Relaxed structures from a DFT study of Si on Zn's site next to a vacancy of Zn in ZnO (P63mc)

They can include metastable forms and reference structures, such as a clean host or a free molecule. Learned potentials proposed many of the starting structures, and made any amorphous part.

A periodic cell (O150SiZn148), relaxed in HSEsol:
299
Lattice="16.0773 0 0 -8.0386 13.9233 0 0 0 15.5023" pbc="T T T"
Zn 3.212 1.857 0.009
Zn 6.427 1.861 0.028
Zn 4.823 4.643 0.011
Zn 8.042 4.636 0.015
Zn -3.215 7.423 -0.001
Zn -0.001 7.426 -0.001
Zn 3.213 7.43 0
Zn 6.429 7.427 0.001
Zn 9.648 7.423 0
Zn -4.824 10.207 0.003
Zn -1.607 10.212 0.01
Zn -3.214 12.996 0.017
Zn 0.002 12.992 0.016
O 0.001 1.861 1.945
O 9.649 1.858 1.94
O 12.856 1.852 1.907
O -1.607 4.642 1.945
O 4.821 10.206 1.948
O 3.211 13.002 1.921
O 6.436 12.993 1.93
O 3.216 1.855 1.977
O 6.424 1.861 1.995
O 1.604 4.643 1.964
O 4.825 4.641 1.98
O 8.039 4.631 1.986
O 11.243 4.638 1.957
O -3.217 7.424 1.965
O -0.002 7.43 1.964
O 3.213 7.43 1.967
O 6.43 7.424 1.967
O 9.647 7.422 1.966
O -4.822 10.207 1.969
O -1.608 10.217 1.979
O 1.609 10.217 1.962
O 8.038 10.208 1.958
O -6.432 12.996 1.962
O -3.212 12.997 1.988
O -0.004 12.996 1.981
Zn 14.459 0.929 2.549
Zn 4.822 12.075 2.548
Zn 1.592 0.929 2.582
Zn 4.814 0.929 2.6
Zn 8.055 0.937 2.56
Zn 11.264 0.93 2.564
Zn -0.009 3.71 2.58
Zn 3.205 3.717 2.585
Zn 6.428 3.721 2.606
Zn 9.656 3.699 2.599
Zn 12.863 3.699 2.553
Zn -1.608 6.489 2.581
Zn 1.604 6.5 2.583
Zn 4.819 6.506 2.586
Zn 8.039 6.499 2.581
Zn 11.256 6.488 2.583
Zn -3.216 9.276 2.586
Zn 0.007 9.284 2.585
Zn 3.218 9.29 2.586
Zn 6.426 9.288 2.58
Zn 9.641 9.28 2.58
Zn -4.834 12.063 2.58
Zn -1.605 12.066 2.603
Zn 1.626 12.074 2.577
Zn 8.028 12.068 2.574
O 1.604 0.928 4.547
O 8.037 0.937 4.538
O 11.238 0.942 4.519
O 14.469 0.918 4.498
O -0.007 3.709 4.543
O 12.857 3.716 4.503
O -1.607 6.496 4.544
O 1.608 6.5 4.549
O 8.036 6.491 4.549
O 11.253 6.488 4.55
O 6.427 9.283 4.543
O 9.645 9.276 4.546
O -4.826 12.063 4.548
O 1.591 12.086 4.545
O 4.832 12.071 4.499
O 8.041 12.061 4.537
O 4.828 0.935 4.585
O 3.209 3.716 4.552
O 6.427 3.699 4.592
O 9.646 3.678 4.576
O 4.819 6.498 4.555
O -3.21 9.283 4.555
O 0.006 9.289 4.551
O 3.212 9.296 4.552
O -1.595 12.082 4.59
Zn 6.442 1.847 5.123
Zn 0.017 13.018 5.116
Zn -0.033 1.847 5.17
Zn 9.67 1.82 5.202
Zn 12.855 1.845 5.197
Zn 3.192 1.863 5.164
Zn -1.627 4.625 5.17
Zn 1.588 4.642 5.166
Zn 4.806 4.65 5.167
Zn 8.055 4.642 5.165
Zn 11.271 4.622 5.159
Zn -3.214 7.416 5.163
Zn -0.004 7.426 5.163
Zn 3.21 7.44 5.166
Zn 6.43 7.433 5.164
Zn 9.648 7.421 5.163
Zn -4.828 10.203 5.161
Zn -1.601 10.202 5.165
Zn 1.613 10.234 5.175
Zn 4.824 10.24 5.171
Zn 8.033 10.211 5.164
Zn -6.444 12.995 5.162
Zn -3.233 12.987 5.16
Zn 3.244 13.025 5.191
Zn 6.423 13.002 5.153
O 0.04 1.852 7.126
O 3.251 1.859 7.134
O 13.017 1.951 7.06
O 1.606 4.645 7.132
O 4.835 4.61 7.138
O 8.035 4.636 7.13
O 11.223 4.613 7.128
O -1.601 4.68 7.127
O -3.22 7.434 7.131
O -0.002 7.443 7.129
O 3.211 7.436 7.133
O 6.432 7.411 7.129
O 9.652 7.416 7.128
O -4.814 10.204 7.127
O 1.565 10.244 7.14
O 4.84 10.194 7.128
O 8.053 10.199 7.128
O -1.594 10.257 7.137
O 3.224 12.852 7.058
O -6.414 12.991 7.127
O -3.217 12.991 7.13
O 6.46 12.983 7.113
O 6.577 1.701 7.237
O 9.205 1.83 7.152
O -0.044 13.311 7.215
Zn 1.611 0.924 7.747
Zn 14.434 0.928 7.73
Si 7.985 0.96 7.739
Zn -0.026 3.702 7.732
Zn 9.645 3.684 7.748
Zn 12.863 3.68 7.744
Zn 1.6 6.503 7.746
Zn 4.816 6.501 7.741
Zn 8.044 6.501 7.747
Zn 11.258 6.475 7.742
Zn -3.207 9.284 7.747
Zn 3.21 9.317 7.728
Zn 6.434 9.28 7.743
Zn 9.653 9.271 7.747
Zn 4.816 12.109 7.73
Zn 8.041 12.062 7.744
Zn 4.773 0.885 7.78
Zn 3.196 3.718 7.757
Zn 6.447 3.752 7.759
Zn -1.606 6.507 7.753
Zn -0.001 9.284 7.762
Zn -4.836 12.048 7.752
Zn -1.637 12.078 7.766
Zn 1.697 12.105 7.77
O 7.993 0.94 9.401
O 1.628 0.923 9.713
O 4.829 0.92 9.723
O 14.496 0.919 9.707
O 0.006 3.716 9.705
O 3.221 3.71 9.719
O 6.433 3.702 9.704
O 9.622 3.72 9.7
O 12.864 3.732 9.715
O -1.606 6.51 9.719
O 1.608 6.501 9.712
O 4.824 6.49 9.707
O 8.037 6.495 9.711
O 11.252 6.497 9.708
O -3.209 9.292 9.711
O -0.008 9.288 9.723
O 3.208 9.284 9.7
O 6.439 9.269 9.711
O 9.653 9.277 9.713
O 4.84 12.044 9.706
O -4.815 12.063 9.715
O -1.605 12.09 9.71
O 1.581 12.068 9.708
O 8.052 12.058 9.711
O 11.243 0.916 9.965
Zn 12.856 1.841 10.262
Zn 0.002 1.856 10.316
Zn 6.393 1.878 10.339
Zn 9.705 1.882 10.292
Zn -1.606 4.642 10.321
Zn 1.602 4.644 10.329
Zn 4.816 4.648 10.341
Zn 11.259 4.635 10.323
Zn 8.037 4.654 10.346
Zn -3.218 7.426 10.329
Zn 0.001 7.427 10.338
Zn 3.215 7.432 10.323
Zn 6.43 7.423 10.334
Zn 9.648 7.422 10.333
Zn -4.825 10.204 10.338
Zn -1.608 10.212 10.342
Zn 1.61 10.208 10.331
Zn 4.828 10.204 10.318
Zn 8.04 10.206 10.327
Zn -6.434 12.992 10.333
Zn 0.008 12.977 10.326
Zn 3.24 12.997 10.29
Zn 6.431 12.994 10.315
Zn 3.206 1.861 10.35
Zn -3.23 12.985 10.361
O 6.437 1.848 12.271
O 0.019 1.858 12.286
O 3.228 1.858 12.308
O 9.585 1.87 12.268
O 12.888 1.874 12.287
O 1.615 4.644 12.295
O 4.828 4.634 12.301
O 8.027 4.643 12.3
O 11.243 4.643 12.289
O -1.601 4.653 12.29
O -3.218 7.433 12.296
O 0.002 7.431 12.302
O 3.217 7.424 12.291
O 6.431 7.417 12.299
O 9.644 7.422 12.299
O -4.819 10.212 12.302
O -1.608 10.224 12.302
O 1.598 10.21 12.294
O 4.826 10.195 12.287
O 8.044 10.203 12.294
O -6.42 12.993 12.298
O -3.212 12.998 12.312
O -0.011 13.023 12.261
O 3.21 12.954 12.299
O 6.439 12.988 12.287
Zn 11.253 0.928 12.781
Zn 1.609 0.927 12.917
Zn 4.825 0.929 12.935
Zn 14.472 0.93 12.884
Zn -0.002 3.712 12.903
Zn 3.212 3.717 12.927
Zn 6.432 3.71 12.929
Zn 9.642 3.712 12.912
Zn 12.865 3.713 12.893
Zn -1.609 6.5 12.913
Zn 1.609 6.499 12.916
Zn 4.82 6.498 12.92
Zn 8.038 6.499 12.927
Zn 11.255 6.494 12.914
Zn -3.213 9.283 12.924
Zn -0.002 9.283 12.923
Zn 3.214 9.285 12.908
Zn 6.433 9.279 12.91
Zn 9.648 9.279 12.917
Zn -4.824 12.063 12.932
Zn -1.602 12.073 12.929
Zn 1.605 12.07 12.906
Zn 4.826 12.06 12.895
Zn 8.041 12.064 12.905
Zn 8.037 0.934 12.952
O 11.243 0.931 14.796
O 1.615 0.928 14.882
O 4.828 0.93 14.896
O 8.027 0.928 14.903
O 14.477 0.927 14.856
O 0.003 3.716 14.869
O 3.218 3.713 14.892
O 6.43 3.708 14.891
O 9.639 3.716 14.876
O 12.858 3.722 14.865
O -1.607 6.503 14.878
O 1.608 6.499 14.882
O 4.821 6.494 14.886
O 8.037 6.491 14.892
O 11.254 6.499 14.879
O -3.212 9.285 14.889
O -0.003 9.286 14.888
O 3.211 9.281 14.874
O 6.432 9.277 14.876
O 9.649 9.279 14.883
O -4.817 12.068 14.895
O -1.607 12.072 14.89
O 1.592 12.069 14.872
O 4.824 12.061 14.866
O 8.047 12.061 14.87
Zn 12.849 1.848 15.438
Zn 3.216 13.012 15.449
Zn -0.005 1.858 15.484
Zn 9.668 1.853 15.473
Zn -1.61 4.639 15.484
Zn 1.602 4.643 15.5
Zn 11.253 4.638 15.493
Zn 1.611 10.215 15.498
Zn 4.822 10.211 15.488
Zn 8.037 10.21 15.495
Zn -6.435 12.996 15.5
Zn 6.432 12.996 15.471
